Relaxed structures: Pnma SnS(100) on P63/mmc MoSe2(0001)

4 cells of SnS(100) on 7 of MoSe2(0001), with [02-1] along [5-4-10]; the film is strained by −1.1% and −4.3% in the plane and +2.0% along its normal. The learned potential PET-MAD placed the film on the substrate, for up to three pairs of terminations. DFT then relaxed up to 6 Å on each side of the interface, with the rest of the substrate held and the rest of the film rigid, and the same atoms of each slab alone.

The interface (28 Mo, 32 S, 56 Se and 32 Sn atoms), relaxed in r2SCAN+rVV10:
148
Lattice="-1.655 8.5995 0 -6.6199 -5.733 0 0 0 60.48" pbc="T T F"
Se -6.615 -1.911 7.107
Se -3.305 -1.911 7.107
Se -4.96 0.955 7.107
Se -1.65 0.955 7.107
Se -6.615 3.822 7.107
Se -3.305 3.822 7.107
Se -1.65 6.688 7.107
Mo -6.617 -3.823 8.762
Mo -4.962 -0.956 8.762
Mo -1.652 -0.956 8.762
Mo -6.617 1.91 8.762
Mo -3.307 1.91 8.762
Mo -4.962 4.777 8.762
Mo -1.652 4.777 8.762
Se -6.617 -1.912 10.411
Se -3.307 -1.912 10.411
Se -4.962 0.954 10.411
Se -1.653 0.954 10.411
Se -6.617 3.821 10.411
Se -3.308 3.821 10.411
Se -1.653 6.687 10.411
Se -6.62 -3.822 13.696
Se -4.965 -0.955 13.696
Se -1.655 -0.956 13.696
Se -6.62 1.911 13.696
Se -3.31 1.911 13.696
Se -4.965 4.777 13.696
Se -1.655 4.777 13.696
Mo -6.62 -1.911 15.355
Mo -3.31 -1.911 15.355
Mo -4.965 0.956 15.355
Mo -1.655 0.955 15.355
Mo -6.62 3.822 15.355
Mo -3.31 3.822 15.355
Mo -1.655 6.689 15.355
Se -6.62 -3.822 17.014
Se -4.965 -0.955 17.014
Se -1.655 -0.956 17.014
Se -6.62 1.911 17.014
Se -3.31 1.911 17.014
Se -4.965 4.777 17.014
Se -1.655 4.777 17.014
Se -6.62 -1.911 20.259
Se -3.31 -1.911 20.259
Se -4.965 0.956 20.259
Se -1.655 0.955 20.259
Se -6.62 3.822 20.259
Se -3.31 3.822 20.259
Se -1.655 6.689 20.259
Mo -6.62 -3.822 21.918
Mo -4.965 -0.955 21.918
Mo -1.655 -0.956 21.918
Mo -6.62 1.911 21.918
Mo -3.31 1.911 21.918
Mo -4.965 4.777 21.918
Mo -1.655 4.777 21.918
Se -6.62 -1.911 23.577
Se -3.31 -1.911 23.577
Se -4.965 0.956 23.577
Se -1.655 0.955 23.577
Se -6.62 3.822 23.577
Se -3.31 3.822 23.577
Se -1.655 6.689 23.577
Se -6.628 -3.834 26.833
Se -4.974 -0.962 26.833
Se -1.66 -0.965 26.829
Se -6.631 1.902 26.837
Se -3.322 1.901 26.83
Se -4.976 4.769 26.831
Se -1.658 4.767 26.831
Mo -6.624 -1.925 28.49
Mo -3.315 -1.917 28.484
Mo -4.977 0.947 28.493
Mo -1.667 0.944 28.486
Mo -6.63 3.809 28.494
Mo -3.316 3.814 28.483
Mo -1.664 6.675 28.492
Se -6.633 -3.835 30.149
Se -4.968 -0.966 30.148
Se -1.663 -0.967 30.148
Se -3.323 1.909 30.139
Se -4.969 4.775 30.136
Se -1.657 4.76 30.148
Se -6.635 1.9 30.158
Sn -5.965 -2.172 33.306
Sn -2.665 0.665 33.336
Sn -5.152 3.53 33.327
Sn -1.821 6.433 33.308
S -6.683 -5.305 33.672
S -3.378 -2.457 33.66
S -5.849 0.427 33.675
S -2.558 3.277 33.65
S -6.28 -2.442 35.893
S -2.969 0.417 35.918
S -5.449 3.286 35.917
S -2.144 6.153 35.89
Sn -2.244 3.556 36.247
Sn -6.377 -5.037 36.268
Sn -3.073 -2.186 36.259
Sn -5.553 0.687 36.275
Sn -5.104 -1.423 38.988
Sn -7.586 1.443 38.988
Sn -1.794 1.443 38.988
Sn -4.276 4.31 38.988
S -5.194 -4.015 39.353
S -1.884 -1.148 39.353
S -4.366 1.718 39.353
S -1.056 4.585 39.353
S -4.781 -1.154 41.6
S -7.263 1.713 41.6
S -1.471 1.713 41.6
S -3.953 4.58 41.6
Sn -5.521 -4.298 41.967
Sn -2.211 -1.432 41.967
Sn -4.693 1.435 41.967
Sn -1.383 4.301 41.967
Sn -6.003 -2.191 44.682
Sn -2.693 0.676 44.682
Sn -5.176 3.542 44.682
Sn -1.866 6.409 44.682
S -3.434 -2.466 45.053
S -5.917 0.401 45.053
S -0.125 0.401 45.053
S -2.607 3.267 45.053
S -6.327 -2.463 47.293
S -3.017 0.403 47.293
S -5.499 3.27 47.293
S -2.189 6.136 47.293
Sn -6.412 -5.057 47.663
Sn -3.103 -2.191 47.663
Sn -5.585 0.676 47.663
Sn -2.275 3.543 47.663
Sn -5.041 -1.363 50.414
Sn -7.524 1.503 50.414
Sn -1.731 1.503 50.414
Sn -4.214 4.37 50.414
S -5.143 -3.955 50.779
S -1.833 -1.088 50.779
S -4.316 1.778 50.779
S -1.006 4.645 50.779
S -4.722 -1.083 52.978
S -7.205 1.783 52.978
S -1.412 1.783 52.978
S -3.895 4.65 52.978
Sn -5.445 -4.219 53.373
Sn -2.135 -1.353 53.373
Sn -4.618 1.514 53.373
Sn -1.308 4.38 53.373

The strained slab of Pnma SnS(100) alone (32 S and 32 Sn atoms), relaxed in r2SCAN+rVV10:
64
Lattice="-1.655 8.5995 0 -6.6199 -5.733 0 0 0 33.6" pbc="T T F"
Sn -5.998 -2.206 6.751
Sn -2.688 0.66 6.751
Sn -5.171 3.527 6.751
Sn -1.861 6.393 6.751
S -3.419 -2.481 7.154
S -5.901 0.386 7.154
S -0.109 0.386 7.154
S -2.591 3.252 7.154
S -6.307 -2.471 9.327
S -2.997 0.396 9.327
S -5.48 3.262 9.327
S -2.17 6.129 9.327
Sn -6.402 -5.063 9.727
Sn -3.092 -2.196 9.727
Sn -5.574 0.67 9.727
Sn -2.265 3.537 9.727
Sn -5.062 -1.385 12.461
Sn -7.545 1.482 12.461
Sn -1.752 1.482 12.461
Sn -4.235 4.348 12.461
S -5.152 -3.976 12.826
S -1.842 -1.11 12.826
S -4.325 1.757 12.826
S -1.015 4.623 12.826
S -4.739 -1.115 15.073
S -7.222 1.752 15.073
S -1.429 1.752 15.073
S -3.912 4.618 15.073
Sn -5.479 -4.26 15.44
Sn -2.17 -1.393 15.44
Sn -4.652 1.473 15.44
Sn -1.342 4.34 15.44
Sn -5.962 -2.152 18.155
Sn -2.652 0.714 18.155
Sn -5.134 3.581 18.155
Sn -1.824 6.447 18.155
S -6.703 -5.294 18.526
S -3.393 -2.427 18.526
S -5.875 0.439 18.526
S -2.566 3.306 18.526
S -6.285 -2.425 20.766
S -2.975 0.442 20.766
S -5.458 3.308 20.766
S -2.148 6.175 20.766
Sn -6.371 -5.018 21.136
Sn -3.061 -2.152 21.136
Sn -5.543 0.715 21.136
Sn -2.234 3.581 21.136
Sn -5 -1.325 23.887
Sn -7.482 1.542 23.887
Sn -1.69 1.542 23.887
Sn -4.172 4.408 23.887
S -5.102 -3.916 24.252
S -1.792 -1.05 24.252
S -4.274 1.817 24.252
S -0.964 4.683 24.252
S -4.681 -1.044 26.451
S -7.163 1.822 26.451
S -1.371 1.822 26.451
S -3.853 4.689 26.451
Sn -5.404 -4.181 26.846
Sn -2.094 -1.314 26.846
Sn -4.576 1.553 26.846
Sn -1.266 4.419 26.846
